Relaxed structures from a DFT study of these cases:
- a 2-atom Ag cluster on hydroxylated α-Al2O3(0001), with 15.3 bridging OH per nm²
- a single Ag adatom on hydroxylated α-Al2O3(0001), with 15.3 bridging OH per nm²
- a 3-atom Ag cluster on hydroxylated α-Al2O3(0001), with 15.3 bridging OH per nm²
- a 4-atom Ag cluster on hydroxylated α-Al2O3(0001), with 15.3 bridging OH per nm²
- a 5-atom Ag cluster on hydroxylated α-Al2O3(0001), with 15.3 bridging OH per nm²
- a 6-atom Ag cluster on hydroxylated α-Al2O3(0001), with 15.3 bridging OH per nm²

They can include metastable forms and reference structures, such as a clean host or a free molecule. Learned potentials proposed many of the starting structures, and made any amorphous part.

A slab (Ag5Al49H21O84, net moment 1 μB), relaxed in r2SCAN+rVV10 with the first 35 atoms held:
159
Lattice="12.5758 0 0 -6.2879 10.891 0 0 0 26" pbc="T T F"
Al 0.001 0 2
Al 8.085 1.556 2
Al 3.594 3.112 2
Al -0.897 4.668 2
Al 7.187 6.224 2
Al 2.696 7.78 2
Al -1.796 9.336 2
O 11.002 0.59 2.137
O 1.299 1.069 2.137
O 3.871 1.453 2.137
O 6.511 2.146 2.137
O 9.383 2.625 2.137
O -0.621 3.009 2.137
O 2.019 3.702 2.137
O 4.892 4.181 2.137
O 7.464 4.565 2.137
O -2.472 5.258 2.137
O 0.401 5.737 2.137
O 2.972 6.121 2.137
O 5.612 6.814 2.137
O -4.091 7.293 2.137
O -1.519 7.677 2.137
O 1.121 8.369 2.137
O 3.994 8.848 2.137
O 6.565 9.233 2.137
O -3.37 9.925 2.137
O -0.498 10.404 2.137
O 2.074 10.788 2.137
Al 5.39 1.038 3.002
Al 0.899 2.594 3.002
Al 8.984 4.149 3.002
Al 4.492 5.705 3.002
Al 0.001 7.261 3.002
Al -4.49 8.817 3.002
Al 3.594 10.373 3.002
Al 2.696 0.519 3.279
Al 10.779 2.075 3.279
Al 6.288 3.631 3.28
Al 1.798 5.187 3.28
Al -2.694 6.743 3.28
Al 5.39 8.297 3.28
Al 0.899 9.854 3.281
O 4.276 0.065 4.281
O 6.789 0.559 4.279
O 9.598 0.932 4.281
O -0.217 1.621 4.279
O 2.296 2.115 4.276
O 5.107 2.488 4.278
O 7.868 3.178 4.279
O 10.381 3.671 4.277
O 0.613 4.043 4.277
O 3.377 4.734 4.279
O 5.89 5.228 4.278
O 8.698 5.6 4.279
O -1.114 6.29 4.279
O 1.399 6.783 4.279
O 4.208 7.157 4.28
O 6.97 7.845 4.281
O -3.092 8.338 4.279
O -0.282 8.712 4.28
O 2.48 9.401 4.283
O 4.991 9.895 4.28
O -4.774 10.267 4.277
Al 0.003 -0.001 5.143
Al -0.898 4.669 5.149
Al 8.084 1.556 5.15
Al 3.595 3.111 5.151
Al 7.186 6.223 5.153
Al 2.696 7.777 5.155
Al -1.794 9.333 5.153
Al 5.387 1.037 5.613
Al 0.898 2.595 5.605
Al 8.978 4.154 5.609
Al 4.489 5.705 5.613
Al -0.001 7.262 5.613
Al -4.49 8.816 5.611
Al 3.589 10.372 5.613
O 8.363 0.121 6.469
O 11.184 0.479 6.478
O 1.11 0.959 6.46
O 3.867 1.675 6.46
O 6.694 2.032 6.468
O 9.193 2.52 6.459
O -0.625 3.225 6.461
O 2.204 3.592 6.459
O 4.706 4.074 6.464
O 7.46 4.788 6.464
O -2.287 5.149 6.461
O 0.213 5.628 6.461
O 2.971 6.345 6.465
O 5.796 6.702 6.468
O 8.298 7.187 6.467
O -1.52 7.9 6.465
O 1.306 8.258 6.47
O 3.809 8.745 6.471
O 6.56 9.453 6.46
O -3.185 9.812 6.466
O -0.682 10.299 6.467
Al 2.702 0.517 7.392
Al 10.763 2.08 7.376
Al 6.288 3.627 7.393
Al 1.798 5.182 7.391
Al -2.694 6.741 7.389
Al 5.388 8.293 7.391
Al 0.9 9.851 7.395
Al 12.567 -0.001 7.703
Al 8.061 1.573 7.721
Al 3.573 3.13 7.721
Al -0.918 4.69 7.718
Al 7.163 6.241 7.725
Al 2.672 7.796 7.729
Al -1.817 9.356 7.725
H 0.371 2.195 8.5
O 6.943 0.442 8.615
O 9.611 1.117 8.587
O -0.372 1.564 8.602
O 2.425 2.006 8.572
O 5.111 2.651 8.566
O 7.664 3.097 8.625
O -2.055 3.558 8.583
H 8.414 3.717 8.642
O 0.62 4.207 8.556
O 3.169 4.647 8.626
O 6.037 5.11 8.609
O 8.705 5.768 8.569
O -1.323 6.206 8.63
O 1.545 6.662 8.606
O 4.216 7.329 8.571
O 6.765 7.767 8.627
O -2.943 8.222 8.611
H 7.523 8.376 8.649
O -0.277 8.88 8.575
O 2.272 9.318 8.634
O 5.157 9.791 8.629
O -4.764 10.433 8.565
O -2.224 10.875 8.629
H 4.805 0.612 8.669
H 3.922 5.261 8.664
H -0.566 6.817 8.663
H 3.026 9.931 8.671
H 7.337 0.163 9.445
H 6.415 4.829 9.446
H 1.909 6.359 9.445
H -2.55 7.938 9.44
H 5.577 9.471 9.433
H 9.711 1.456 9.48
H 2.681 1.781 9.474
H 5.259 2.887 9.482
H -1.748 3.356 9.478
H 0.755 4.447 9.48
H 8.871 6.023 9.477
H 4.373 7.568 9.485
H -0.117 9.15 9.479
H -4.577 10.671 9.479
Ag -0.007 1.606 10.878
Ag -0.887 4.022 11.8
Ag 0.995 5.931 11.84
Ag 2.334 0.808 11.925
Ag 1.766 3.396 11.894

A slab (Ag5Al49H21O84, net moment 1 μB), relaxed in PBEsol with the first 35 atoms held:
159
Lattice="12.5758 0 0 -6.2879 10.891 0 0 0 26" pbc="T T F"
Al 0.001 0 2
Al 8.085 1.556 2
Al 3.594 3.112 2
Al -0.897 4.668 2
Al 7.187 6.224 2
Al 2.696 7.78 2
Al -1.796 9.336 2
O 11.002 0.59 2.137
O 1.299 1.069 2.137
O 3.871 1.453 2.137
O 6.511 2.146 2.137
O 9.383 2.625 2.137
O -0.621 3.009 2.137
O 2.019 3.702 2.137
O 4.892 4.181 2.137
O 7.464 4.565 2.137
O -2.472 5.258 2.137
O 0.401 5.737 2.137
O 2.972 6.121 2.137
O 5.612 6.814 2.137
O -4.091 7.293 2.137
O -1.519 7.677 2.137
O 1.121 8.369 2.137
O 3.994 8.848 2.137
O 6.565 9.233 2.137
O -3.37 9.925 2.137
O -0.498 10.404 2.137
O 2.074 10.788 2.137
Al 5.39 1.038 3.002
Al 0.899 2.594 3.002
Al 8.984 4.149 3.002
Al 4.492 5.705 3.002
Al 0.001 7.261 3.002
Al -4.49 8.817 3.002
Al 3.594 10.373 3.002
Al 2.697 0.519 3.292
Al 10.779 2.075 3.292
Al 6.288 3.631 3.293
Al 1.798 5.187 3.293
Al -2.694 6.743 3.292
Al 5.39 8.298 3.294
Al 0.899 9.854 3.294
O 4.275 0.066 4.29
O 6.788 0.557 4.288
O 9.601 0.933 4.291
O -0.219 1.622 4.29
O 2.295 2.112 4.286
O 5.109 2.488 4.287
O 7.867 3.179 4.289
O 10.38 3.669 4.288
O 0.615 4.043 4.287
O 3.376 4.735 4.289
O 5.889 5.225 4.287
O 8.701 5.601 4.288
O -1.116 6.291 4.288
O 1.398 6.781 4.289
O 4.21 7.157 4.29
O 6.969 7.847 4.29
O -3.093 8.337 4.288
O -0.28 8.712 4.289
O 2.478 9.402 4.293
O 4.991 9.895 4.29
O -4.771 10.267 4.287
Al 0.004 -0.001 5.157
Al 8.084 1.555 5.164
Al 3.595 3.11 5.165
Al -0.898 4.668 5.164
Al 7.186 6.222 5.165
Al 2.696 7.777 5.169
Al -1.793 9.333 5.166
Al 5.386 1.037 5.625
Al 0.898 2.594 5.619
Al 8.977 4.154 5.621
Al 4.487 5.704 5.625
Al -0.001 7.261 5.625
Al -4.49 8.815 5.622
Al 3.59 10.372 5.626
O 8.364 0.123 6.488
O 11.185 0.48 6.502
O 1.111 0.958 6.48
O 3.866 1.677 6.479
O 6.694 2.032 6.487
O 9.191 2.521 6.481
O -0.626 3.225 6.483
O 2.204 3.592 6.479
O 4.706 4.074 6.483
O 7.46 4.79 6.481
O -2.288 5.146 6.483
O 0.213 5.627 6.482
O 2.97 6.346 6.484
O 5.795 6.7 6.488
O 8.298 7.186 6.484
O -1.52 7.901 6.482
O 1.306 8.256 6.492
O 3.808 8.745 6.49
O 6.561 9.452 6.478
O -3.186 9.812 6.488
O -0.682 10.299 6.486
Al 2.703 0.517 7.418
Al 10.761 2.081 7.402
Al 6.288 3.628 7.412
Al 1.798 5.182 7.414
Al -2.694 6.742 7.407
Al 5.388 8.292 7.41
Al 0.901 9.852 7.413
Al 3.573 3.131 7.749
Al -0.92 4.691 7.749
Al 6.279 10.888 7.731
Al 8.058 1.575 7.751
Al 7.162 6.243 7.752
Al 2.671 7.796 7.76
Al -1.818 9.358 7.752
H 0.389 2.217 8.527
O 9.614 1.103 8.617
O -0.363 1.57 8.643
O 2.414 2.006 8.601
O 5.116 2.633 8.592
O 10.516 3.554 8.626
O 0.623 4.193 8.586
O 6.032 5.105 8.645
O 8.708 5.753 8.596
O 1.535 6.66 8.64
O 4.221 7.313 8.599
O -2.947 8.217 8.645
O -0.274 8.865 8.602
O -4.761 10.416 8.598
O 6.941 0.436 8.653
H 4.817 0.635 8.69
O 7.667 3.107 8.658
H 8.43 3.735 8.661
O 3.175 4.657 8.658
H 3.939 5.281 8.683
O -1.319 6.217 8.661
H -0.548 6.834 8.678
O 6.769 7.776 8.659
H 7.541 8.393 8.669
O 2.278 9.328 8.667
O 5.153 9.784 8.663
H 3.046 9.947 8.687
O -2.219 10.883 8.661
H -2.499 7.895 9.445
H 5.625 9.429 9.437
H 7.395 0.117 9.451
H 9.72 1.472 9.507
H 2.669 1.768 9.514
H 5.264 2.903 9.509
H -1.699 3.337 9.512
H 0.756 4.43 9.524
H 6.467 4.786 9.453
H 8.874 6.048 9.502
H 1.919 6.32 9.471
H 4.38 7.589 9.512
H -0.115 9.178 9.503
H -4.585 10.703 9.514
Ag 0.02 1.592 10.893
Ag 2.335 0.753 11.936
Ag -0.843 3.97 11.858
Ag 1.057 5.847 11.919
Ag 1.774 3.319 11.991

A slab (Ag5Al49H21O84, net moment 1 μB), relaxed in rev-vdW-DF2 with the first 35 atoms held:
159
Lattice="12.5758 0 0 -6.2879 10.891 0 0 0 26" pbc="T T F"
Al 0.001 0 2
Al 8.085 1.556 2
Al 3.594 3.112 2
Al -0.897 4.668 2
Al 7.187 6.224 2
Al 2.696 7.78 2
Al -1.796 9.336 2
O 11.002 0.59 2.137
O 1.299 1.069 2.137
O 3.871 1.453 2.137
O 6.511 2.146 2.137
O 9.383 2.625 2.137
O -0.621 3.009 2.137
O 2.019 3.702 2.137
O 4.892 4.181 2.137
O 7.464 4.565 2.137
O -2.472 5.258 2.137
O 0.401 5.737 2.137
O 2.972 6.121 2.137
O 5.612 6.814 2.137
O -4.091 7.293 2.137
O -1.519 7.677 2.137
O 1.121 8.369 2.137
O 3.994 8.848 2.137
O 6.565 9.233 2.137
O -3.37 9.925 2.137
O -0.498 10.404 2.137
O 2.074 10.788 2.137
Al 5.39 1.038 3.002
Al 0.899 2.594 3.002
Al 8.984 4.149 3.002
Al 4.492 5.705 3.002
Al 0.001 7.261 3.002
Al -4.49 8.817 3.002
Al 3.594 10.373 3.002
Al 2.696 0.519 3.3
Al 10.779 2.075 3.3
Al 6.288 3.631 3.301
Al 1.798 5.187 3.301
Al -2.694 6.743 3.3
Al 5.39 8.298 3.301
Al 0.899 9.854 3.302
O 4.274 0.065 4.3
O 6.79 0.556 4.298
O 9.601 0.934 4.301
O -0.22 1.621 4.299
O 2.296 2.112 4.296
O 5.108 2.49 4.297
O 7.866 3.178 4.3
O 10.382 3.669 4.297
O 0.615 4.044 4.297
O 3.376 4.734 4.299
O 5.89 5.225 4.298
O 8.7 5.602 4.298
O -1.117 6.291 4.298
O 1.4 6.781 4.298
O 4.21 7.158 4.3
O 6.968 7.846 4.301
O -3.092 8.336 4.298
O -0.281 8.713 4.299
O 2.478 9.402 4.303
O 4.992 9.894 4.3
O -4.772 10.268 4.297
Al 0.003 -0.001 5.172
Al 8.084 1.555 5.178
Al 3.595 3.11 5.179
Al -0.898 4.668 5.176
Al 7.186 6.222 5.18
Al 2.696 7.777 5.183
Al -1.794 9.334 5.181
Al 5.387 1.037 5.642
Al 0.898 2.595 5.635
Al 8.978 4.153 5.638
Al 4.488 5.704 5.642
Al -0.001 7.262 5.642
Al -4.491 8.815 5.639
Al 3.59 10.372 5.643
O 8.363 0.121 6.509
O 11.184 0.481 6.521
O 1.112 0.959 6.5
O 3.866 1.675 6.499
O 6.694 2.034 6.507
O 9.194 2.521 6.501
O -0.626 3.223 6.503
O 2.203 3.594 6.498
O 4.708 4.074 6.505
O 7.46 4.787 6.504
O -2.289 5.149 6.501
O 0.215 5.628 6.5
O 2.97 6.343 6.504
O 5.795 6.702 6.509
O 8.3 7.187 6.506
O -1.521 7.899 6.504
O 1.305 8.259 6.51
O 3.81 8.745 6.511
O 6.56 9.451 6.5
O -3.186 9.814 6.506
O -0.68 10.299 6.507
Al 2.703 0.517 7.44
Al 10.764 2.081 7.428
Al 6.288 3.628 7.441
Al 1.798 5.182 7.438
Al -2.693 6.742 7.436
Al 5.388 8.292 7.439
Al 0.901 9.851 7.442
Al 12.567 0 7.758
Al 8.059 1.574 7.776
Al 3.573 3.131 7.774
Al -0.919 4.692 7.77
Al 7.163 6.242 7.778
Al 2.671 7.796 7.784
Al -1.817 9.357 7.778
O 9.613 1.102 8.646
O 2.415 2.007 8.631
H 0.388 2.21 8.584
O 5.114 2.636 8.624
O 10.511 3.561 8.646
O 0.621 4.195 8.616
O 8.708 5.754 8.628
O 4.219 7.314 8.63
O -0.275 8.865 8.632
O -4.76 10.417 8.622
O 6.932 0.443 8.677
H 4.82 0.626 8.729
O -0.365 1.568 8.677
O 7.669 3.103 8.689
H 8.428 3.73 8.704
O 3.173 4.652 8.69
O 6.026 5.112 8.671
H 3.935 5.274 8.725
O -1.317 6.213 8.69
O 1.531 6.664 8.662
H -0.551 6.831 8.719
O 6.769 7.772 8.69
O -2.954 8.224 8.671
H 7.537 8.389 8.712
O 2.277 9.324 8.698
O 5.146 9.792 8.69
H 3.041 9.942 8.733
O -2.218 10.88 8.69
H 7.337 0.155 9.51
H 9.714 1.442 9.548
H 2.676 1.777 9.543
H 5.263 2.881 9.548
H -1.746 3.363 9.548
H 0.753 4.442 9.549
H 6.416 4.823 9.511
H 8.874 6.02 9.543
H 1.886 6.361 9.517
H -2.551 7.933 9.505
H -0.114 9.143 9.544
H 5.574 9.464 9.498
H -4.574 10.665 9.544
H 4.376 7.563 9.551
Ag -0.038 1.577 10.99
Ag -0.915 4.003 11.948
Ag 2.343 0.763 12.024
Ag 1.768 3.374 12.018
Ag 0.996 5.937 11.997

A slab (Ag5Al49H21O84, net moment 1 μB), relaxed in PBEsol with the first 35 atoms held:
159
Lattice="12.5758 0 0 -6.2879 10.891 0 0 0 26" pbc="T T F"
Al 0.001 0 2
Al 8.085 1.556 2
Al 3.594 3.112 2
Al -0.897 4.668 2
Al 7.187 6.224 2
Al 2.696 7.78 2
Al -1.796 9.336 2
O 11.002 0.59 2.137
O 1.299 1.069 2.137
O 3.871 1.453 2.137
O 6.511 2.146 2.137
O 9.383 2.625 2.137
O -0.621 3.009 2.137
O 2.019 3.702 2.137
O 4.892 4.181 2.137
O 7.464 4.565 2.137
O -2.472 5.258 2.137
O 0.401 5.737 2.137
O 2.972 6.121 2.137
O 5.612 6.814 2.137
O -4.091 7.293 2.137
O -1.519 7.677 2.137
O 1.121 8.369 2.137
O 3.994 8.848 2.137
O 6.565 9.233 2.137
O -3.37 9.925 2.137
O -0.498 10.404 2.137
O 2.074 10.788 2.137
Al 5.39 1.038 3.002
Al 0.899 2.594 3.002
Al 8.984 4.149 3.002
Al 4.492 5.705 3.002
Al 0.001 7.261 3.002
Al -4.49 8.817 3.002
Al 3.594 10.373 3.002
Al 2.696 0.518 3.292
Al 10.779 2.075 3.293
Al 6.29 3.631 3.292
Al 1.797 5.188 3.293
Al -2.694 6.743 3.292
Al 5.39 8.298 3.294
Al 0.899 9.854 3.293
O 4.275 0.067 4.289
O 6.789 0.557 4.288
O 9.602 0.932 4.291
O -0.218 1.623 4.29
O 2.295 2.115 4.289
O 5.11 2.49 4.287
O 7.867 3.178 4.289
O 10.38 3.668 4.285
O 0.618 4.043 4.29
O 3.376 4.735 4.291
O 5.887 5.224 4.289
O 8.7 5.6 4.286
O -1.115 6.292 4.286
O 1.4 6.78 4.29
O 4.209 7.155 4.293
O 6.968 7.846 4.29
O -3.094 8.336 4.286
O -0.279 8.712 4.288
O 2.479 9.403 4.292
O 4.991 9.893 4.291
O -4.772 10.267 4.286
Al 0.004 0 5.16
Al 8.087 1.554 5.167
Al 3.596 3.11 5.157
Al -0.9 4.668 5.161
Al 7.188 6.221 5.166
Al 2.695 7.779 5.169
Al -1.795 9.333 5.165
Al 5.391 1.034 5.624
Al 0.896 2.596 5.625
Al 8.979 4.15 5.622
Al 4.489 5.705 5.625
Al -0.004 7.263 5.623
Al -4.492 8.814 5.622
Al 3.593 10.373 5.629
O 8.364 0.119 6.488
O 11.187 0.48 6.501
O 1.113 0.959 6.48
O 3.866 1.676 6.472
O 6.697 2.03 6.486
O 9.193 2.517 6.481
O -0.629 3.226 6.482
O 2.209 3.601 6.494
O 4.706 4.074 6.492
O 7.46 4.789 6.48
O -2.29 5.149 6.474
O 0.208 5.629 6.476
O 2.971 6.336 6.497
O 5.794 6.698 6.491
O 8.296 7.185 6.482
O -1.523 7.902 6.478
O 1.309 8.255 6.488
O 3.81 8.74 6.491
O 6.562 9.453 6.478
O -3.187 9.812 6.484
O -0.681 10.297 6.483
Al 2.7 0.51 7.417
Al 10.765 2.08 7.415
Al 6.299 3.626 7.41
Al 1.778 5.191 7.41
Al -2.695 6.742 7.408
Al 5.392 8.292 7.414
Al 0.9 9.85 7.416
Al 3.589 3.112 7.731
Al -0.933 4.69 7.744
Al 6.278 10.889 7.735
Al 8.065 1.571 7.756
Al 7.163 6.243 7.754
Al 2.675 7.798 7.76
Al -1.819 9.356 7.751
O 9.616 1.099 8.619
O -0.364 1.563 8.644
O 2.418 2.013 8.594
H 0.398 2.199 8.56
O 5.127 2.624 8.582
O 10.504 3.559 8.611
O 0.618 4.203 8.579
O 6.029 5.104 8.644
O 8.707 5.751 8.593
O -1.325 6.218 8.649
O 1.526 6.662 8.62
O 4.22 7.303 8.606
O -2.956 8.22 8.635
O -0.276 8.864 8.599
O -4.763 10.425 8.605
O -2.219 10.883 8.649
O 6.939 0.436 8.652
H 4.823 0.627 8.677
O 7.669 3.106 8.657
H 8.438 3.727 8.657
O 3.224 4.659 8.692
H 3.986 5.298 8.676
H -0.561 6.843 8.665
O 6.768 7.774 8.658
H 7.54 8.39 8.675
O 2.277 9.325 8.667
O 5.146 9.78 8.657
H 3.041 9.949 8.691
H 7.379 0.122 9.46
H 9.75 1.426 9.527
H 2.652 1.769 9.513
H 5.307 2.823 9.511
H -1.832 3.381 9.546
H 0.685 4.414 9.535
H 6.459 4.785 9.455
H 8.892 6.012 9.505
H 1.793 6.407 9.52
H 4.378 7.597 9.514
H -2.539 7.915 9.458
H -0.119 9.157 9.507
H 5.598 9.452 9.454
H -4.603 10.703 9.524
Ag 2.639 4.115 10.828
Ag -0.358 1.644 10.94
Ag 2.099 1.794 12.042
Ag 10.417 3.156 12.152
Ag 0.386 3.912 12.185

A slab (Ag5Al49H21O84, net moment 1 μB), relaxed in rev-vdW-DF2 with the first 35 atoms held:
159
Lattice="12.5758 0 0 -6.2879 10.891 0 0 0 26" pbc="T T F"
Al 0.001 0 2
Al 8.085 1.556 2
Al 3.594 3.112 2
Al -0.897 4.668 2
Al 7.187 6.224 2
Al 2.696 7.78 2
Al -1.796 9.336 2
O 11.002 0.59 2.137
O 1.299 1.069 2.137
O 3.871 1.453 2.137
O 6.511 2.146 2.137
O 9.383 2.625 2.137
O -0.621 3.009 2.137
O 2.019 3.702 2.137
O 4.892 4.181 2.137
O 7.464 4.565 2.137
O -2.472 5.258 2.137
O 0.401 5.737 2.137
O 2.972 6.121 2.137
O 5.612 6.814 2.137
O -4.091 7.293 2.137
O -1.519 7.677 2.137
O 1.121 8.369 2.137
O 3.994 8.848 2.137
O 6.565 9.233 2.137
O -3.37 9.925 2.137
O -0.498 10.404 2.137
O 2.074 10.788 2.137
Al 5.39 1.038 3.002
Al 0.899 2.594 3.002
Al 8.984 4.149 3.002
Al 4.492 5.705 3.002
Al 0.001 7.261 3.002
Al -4.49 8.817 3.002
Al 3.594 10.373 3.002
Al 2.696 0.518 3.3
Al 10.779 2.075 3.3
Al 6.29 3.631 3.3
Al 1.797 5.188 3.301
Al -2.694 6.743 3.3
Al 5.39 8.298 3.303
Al 0.899 9.854 3.302
O 4.274 0.066 4.299
O 6.79 0.556 4.298
O 9.601 0.933 4.3
O -0.218 1.622 4.299
O 2.297 2.115 4.298
O 5.109 2.491 4.297
O 7.866 3.177 4.299
O 10.382 3.668 4.295
O 0.617 4.045 4.299
O 3.375 4.734 4.301
O 5.889 5.224 4.299
O 8.698 5.601 4.296
O -1.116 6.291 4.295
O 1.401 6.78 4.299
O 4.208 7.157 4.303
O 6.967 7.845 4.301
O -3.092 8.336 4.296
O -0.281 8.713 4.298
O 2.478 9.402 4.302
O 4.992 9.893 4.3
O -4.773 10.269 4.296
Al 0.003 0 5.174
Al 8.087 1.554 5.18
Al 3.596 3.11 5.172
Al -0.9 4.668 5.174
Al 7.187 6.222 5.181
Al 2.695 7.779 5.183
Al -1.795 9.334 5.18
Al 5.391 1.035 5.64
Al 0.896 2.596 5.64
Al 8.979 4.15 5.638
Al 4.489 5.706 5.641
Al -0.004 7.264 5.64
Al -4.492 8.814 5.639
Al 3.592 10.372 5.645
O 8.363 0.118 6.509
O 11.186 0.481 6.52
O 1.114 0.96 6.5
O 3.865 1.674 6.493
O 6.696 2.033 6.505
O 9.195 2.517 6.5
O -0.627 3.225 6.502
O 2.207 3.6 6.513
O 4.708 4.075 6.512
O 7.46 4.787 6.503
O -2.29 5.151 6.493
O 0.211 5.63 6.495
O 2.97 6.335 6.517
O 5.793 6.7 6.511
O 8.298 7.185 6.505
O -1.523 7.9 6.501
O 1.307 8.258 6.507
O 3.811 8.74 6.511
O 6.561 9.451 6.501
O -3.188 9.814 6.503
O -0.68 10.298 6.505
Al 2.7 0.511 7.44
Al 10.767 2.079 7.44
Al 6.299 3.626 7.439
Al 1.781 5.19 7.435
Al -2.694 6.742 7.437
Al 5.392 8.293 7.442
Al 0.901 9.851 7.444
Al 12.566 0.001 7.762
Al 8.065 1.571 7.779
Al 3.588 3.113 7.758
Al -0.93 4.689 7.766
Al 7.165 6.243 7.781
Al 2.675 7.799 7.784
Al -1.818 9.355 7.778
O 9.614 1.1 8.646
O 2.42 2.014 8.627
H 0.392 2.194 8.616
O 5.123 2.63 8.614
O 10.503 3.564 8.632
O 0.618 4.204 8.612
O 8.708 5.752 8.624
O 1.525 6.666 8.648
O 4.218 7.307 8.637
O -0.276 8.865 8.63
O -4.762 10.425 8.629
O 6.931 0.444 8.676
H 4.825 0.619 8.717
O -0.369 1.561 8.678
O 7.67 3.103 8.686
H 8.434 3.724 8.7
O 3.219 4.657 8.717
O 6.024 5.11 8.672
H 3.981 5.292 8.706
O -1.322 6.212 8.681
H -0.563 6.838 8.709
O 6.768 7.771 8.69
O -2.961 8.226 8.662
H 7.536 8.386 8.718
O 2.277 9.322 8.697
O 5.14 9.787 8.683
H 3.037 9.946 8.736
O -2.218 10.882 8.681
H 7.327 0.16 9.516
H 2.663 1.769 9.541
H 5.309 2.806 9.547
H 6.413 4.82 9.513
H 8.89 5.987 9.545
H -2.587 7.949 9.514
H -0.12 9.13 9.547
H 5.548 9.486 9.512
H 9.733 1.409 9.561
H -1.849 3.399 9.571
H 0.682 4.434 9.56
H 1.777 6.442 9.56
H 4.375 7.574 9.554
H -4.59 10.666 9.554
Ag 2.687 4.156 10.937
Ag -0.389 1.594 11.034
Ag 2.114 1.783 12.136
Ag 10.337 3.176 12.193
Ag 0.354 3.945 12.244

A slab (Ag6Al49H21O84), relaxed in r2SCAN+rVV10 with the first 35 atoms held:
160
Lattice="12.5758 0 0 -6.2879 10.891 0 0 0 26" pbc="T T F"
Al 0.001 0 2
Al 8.085 1.556 2
Al 3.594 3.112 2
Al -0.897 4.668 2
Al 7.187 6.224 2
Al 2.696 7.78 2
Al -1.796 9.336 2
O 11.002 0.59 2.137
O 1.299 1.069 2.137
O 3.871 1.453 2.137
O 6.511 2.146 2.137
O 9.383 2.625 2.137
O -0.621 3.009 2.137
O 2.019 3.702 2.137
O 4.892 4.181 2.137
O 7.464 4.565 2.137
O -2.472 5.258 2.137
O 0.401 5.737 2.137
O 2.972 6.121 2.137
O 5.612 6.814 2.137
O -4.091 7.293 2.137
O -1.519 7.677 2.137
O 1.121 8.369 2.137
O 3.994 8.848 2.137
O 6.565 9.233 2.137
O -3.37 9.925 2.137
O -0.498 10.404 2.137
O 2.074 10.788 2.137
Al 5.39 1.038 3.002
Al 0.899 2.594 3.002
Al 8.984 4.149 3.002
Al 4.492 5.705 3.002
Al 0.001 7.261 3.002
Al -4.49 8.817 3.002
Al 3.594 10.373 3.002
Al 2.695 0.518 3.279
Al 10.781 2.074 3.279
Al 6.289 3.632 3.277
Al 1.796 5.188 3.277
Al -2.694 6.744 3.279
Al 5.391 8.299 3.279
Al 0.899 9.854 3.278
O 4.277 0.064 4.279
O 6.79 0.561 4.28
O 9.598 0.933 4.279
O -0.215 1.62 4.281
O 2.297 2.117 4.275
O 5.109 2.488 4.278
O 7.869 3.175 4.282
O 10.382 3.671 4.279
O 0.613 4.045 4.278
O 3.376 4.733 4.274
O 5.892 5.226 4.275
O 8.698 5.599 4.28
O -1.116 6.288 4.28
O 1.398 6.784 4.277
O 4.205 7.156 4.278
O 6.972 7.845 4.278
O -3.091 8.338 4.278
O -0.284 8.713 4.279
O 2.479 9.401 4.28
O 4.993 9.894 4.279
O -4.774 10.268 4.279
Al 8.088 1.553 5.15
Al 3.594 3.112 5.139
Al -0.897 4.667 5.153
Al 7.186 6.225 5.152
Al 2.694 7.779 5.155
Al -1.796 9.335 5.156
Al -6.284 10.888 5.158
Al 5.389 1.038 5.612
Al 0.897 2.59 5.611
Al 8.981 4.15 5.609
Al 4.489 5.71 5.605
Al -0.004 7.264 5.61
Al -4.492 8.816 5.613
Al 3.596 10.369 5.611
O 8.363 0.119 6.466
O 11.188 0.475 6.471
O 1.112 0.962 6.468
O 3.862 1.672 6.451
O 6.7 2.034 6.483
O 9.2 2.519 6.473
O -0.618 3.234 6.468
O 2.199 3.596 6.467
O 4.7 4.073 6.451
O 7.463 4.78 6.471
O -2.291 5.141 6.473
O 0.209 5.634 6.465
O 2.967 6.338 6.463
O 5.802 6.704 6.454
O 8.301 7.184 6.468
O -1.518 7.902 6.468
O 1.304 8.257 6.469
O 3.806 8.74 6.468
O 6.567 9.454 6.469
O -3.186 9.812 6.469
O -0.681 10.303 6.47
Al 2.694 0.513 7.403
Al 10.793 2.071 7.392
Al 6.278 3.634 7.384
Al 1.783 5.191 7.384
Al -2.692 6.741 7.397
Al 5.393 8.293 7.397
Al 0.899 9.85 7.393
Al 12.557 0.013 7.734
Al 8.081 1.559 7.716
Al 3.574 3.11 7.691
Al -0.921 4.688 7.724
Al 7.169 6.244 7.722
Al 2.676 7.797 7.728
Al -1.818 9.356 7.728
O 5.116 2.655 8.541
O 4.22 7.312 8.548
O 6.958 0.455 8.634
O 9.619 1.094 8.566
O -0.418 1.541 8.633
O 2.44 2.012 8.585
O 7.713 3.106 8.643
O -2.042 3.553 8.616
H 8.46 3.737 8.613
O 0.625 4.224 8.581
O 3.207 4.659 8.611
O 6.01 5.118 8.554
H 3.954 5.289 8.562
O 8.705 5.758 8.572
O -1.32 6.208 8.629
O 1.548 6.665 8.605
O 6.763 7.758 8.629
O -2.946 8.22 8.609
O -0.276 8.888 8.576
O 2.273 9.321 8.629
O 5.134 9.775 8.607
O -4.767 10.438 8.581
O -2.222 10.876 8.626
H 4.807 0.61 8.677
H 0.343 2.147 8.664
H -0.569 6.826 8.655
H 7.513 8.376 8.668
H 3.041 9.918 8.654
H 7.373 0.13 9.438
H -1.644 3.271 9.444
H 9.823 1.296 9.479
H 2.731 1.801 9.483
H 5.194 2.862 9.483
H 0.733 4.516 9.49
H 6.158 4.957 9.495
H 8.847 6.011 9.485
H 1.883 6.452 9.485
H 4.395 7.414 9.488
H -2.574 7.951 9.453
H -0.126 9.153 9.484
H 5.483 9.48 9.453
H -4.587 10.691 9.488
Ag 7.074 3.098 10.875
Ag 3.136 4.383 10.971
Ag 2.109 2.146 12.02
Ag 4.756 2.414 12.021
Ag 5.599 5.004 12.043
Ag 3.633 6.805 12.012
